Relaxed structures: Fm-3m Ag(111) on P-3m1 Ba5Nb4O15(0001)

4 cells of Ag(111) on 1 of Ba5Nb4O15(0001), with [1-10] along [11-20]; the film is strained by +0.3% and +0.3% in the plane and +0.0% along its normal. The learned potential PET-MAD placed the film on the substrate, for up to three pairs of terminations. DFT then relaxed up to 6 Å on each side of the interface, with the rest of the substrate held and the rest of the film rigid, and the same atoms of each slab alone.

The interface (20 Ag, 10 Ba, 8 Nb and 30 O atoms), relaxed in r2SCAN+rVV10:
68
Lattice="5.789 0 0 -2.8945 5.0134 0 0 0 48" pbc="T T F"
Ba 0.001 3.347 7.273
O 1.411 0.825 7.528
O 4.366 0.81 7.531
O 2.9 3.378 7.533
Nb 0 0.001 8.346
Ba 2.894 1.672 9.588
O -0.001 1.716 9.841
O -1.408 4.158 9.84
O 1.41 4.155 9.842
Nb 0 3.344 10.886
Ba 0 0 12.118
O 2.894 0 12.118
O -1.447 2.507 12.118
O 1.447 2.507 12.118
Nb 2.894 1.671 13.356
O 1.469 0.848 14.38
O 4.32 0.848 14.38
O 2.894 3.317 14.38
Ba 0 3.342 14.575
Nb 0 0 15.851
O 0 1.647 16.679
O -1.469 4.19 16.679
O 1.468 4.19 16.679
Ba 2.894 1.671 17.157
Ba 0 3.342 18.832
O 1.426 0.823 19.31
O 4.363 0.823 19.31
O 2.894 3.367 19.31
Nb 0 0 20.138
Ba 2.894 1.671 21.415
O 0 1.696 21.609
O -1.426 4.165 21.609
O 1.426 4.165 21.609
Nb 0 3.342 22.633
Ba 0 0 23.871
O 2.894 0 23.871
O -1.447 2.507 23.871
O 1.447 2.507 23.871
Nb 2.894 1.671 25.088
O 1.481 0.854 26.144
O 4.308 0.856 26.143
O 2.893 3.303 26.144
Ba -0.002 3.343 26.397
Nb 5.787 0.001 27.639
O 0.001 1.634 28.471
O -1.484 4.194 28.471
O 1.476 4.2 28.47
Ba 2.892 1.672 28.625
Ag -0.011 1.669 31.326
Ag -1.459 4.178 31.318
Ag 1.438 4.179 31.326
Ag 2.881 1.672 31.658
Ag -0.019 3.346 33.701
Ag 1.398 0.821 33.789
Ag 4.351 0.823 33.793
Ag 2.876 3.381 33.789
Ag 2.844 0.022 36.103
Ag 5.738 0.022 36.103
Ag 1.397 2.528 36.103
Ag 4.291 2.528 36.103
Ag -0.05 1.689 38.45
Ag 2.845 1.689 38.45
Ag -1.497 4.196 38.45
Ag 1.398 4.196 38.45
Ag 1.398 0.856 40.805
Ag 4.292 0.856 40.805
Ag -0.05 3.363 40.805
Ag 2.845 3.363 40.805

The slab of P-3m1 Ba5Nb4O15(0001) alone (10 Ba, 8 Nb and 30 O atoms), relaxed in r2SCAN+rVV10:
48
Lattice="5.789 0 0 -2.8945 5.0134 0 0 0 34.56" pbc="T T F"
Ba 0.001 3.347 6.53
O 1.411 0.825 6.786
O 4.366 0.81 6.789
O 2.9 3.378 6.79
Nb 0 0.001 7.604
Ba 2.894 1.672 8.845
O -0.001 1.716 9.099
O -1.408 4.158 9.097
O 1.41 4.155 9.1
Nb 0 3.344 10.144
Ba 0 0 11.376
O 2.894 0 11.376
O -1.447 2.507 11.376
O 1.447 2.507 11.376
Nb 2.894 1.671 12.614
O 1.469 0.848 13.637
O 4.32 0.848 13.637
O 2.894 3.317 13.637
Ba 0 3.342 13.832
Nb 0 0 15.109
O 0 1.647 15.936
O -1.469 4.19 15.936
O 1.468 4.19 15.936
Ba 2.894 1.671 16.414
Ba 0 3.342 18.09
O 1.426 0.823 18.568
O 4.363 0.823 18.568
O 2.894 3.367 18.568
Nb 0 0 19.395
Ba 2.894 1.671 20.672
O 0 1.696 20.866
O -1.426 4.165 20.866
O 1.426 4.165 20.866
Nb 0 3.342 21.89
Ba 0 0 23.128
O 2.894 0 23.128
O -1.447 2.507 23.128
O 1.447 2.507 23.128
Nb 2.894 1.671 24.352
O 1.512 0.806 25.403
O 4.335 0.907 25.403
O 2.837 3.301 25.403
Ba 0 3.343 25.648
Nb 0 0.001 26.888
O 0.202 1.626 27.71
O -1.589 4.027 27.71
O 1.387 4.377 27.71
Ba 2.895 1.672 27.963

The strained slab of Fm-3m Ag(111) alone (20 Ag atoms), relaxed in r2SCAN+rVV10:
20
Lattice="5.789 0 0 -2.8945 5.0134 0 0 0 23.04" pbc="T T F"
Ag -0.039 1.674 6.817
Ag 2.858 1.674 6.82
Ag -1.482 4.183 6.821
Ag 1.412 4.183 6.82
Ag 1.415 0.839 9.178
Ag 4.308 0.839 9.179
Ag -0.03 3.348 9.177
Ag 2.865 3.348 9.178
Ag 2.863 0.004 11.521
Ag 5.757 0.004 11.521
Ag 1.416 2.511 11.521
Ag 4.31 2.511 11.521
Ag -0.031 1.672 13.867
Ag 2.864 1.672 13.867
Ag -1.478 4.178 13.867
Ag 1.417 4.178 13.867
Ag 1.417 0.839 16.223
Ag 4.311 0.839 16.223
Ag -0.03 3.345 16.223
Ag 2.864 3.345 16.223
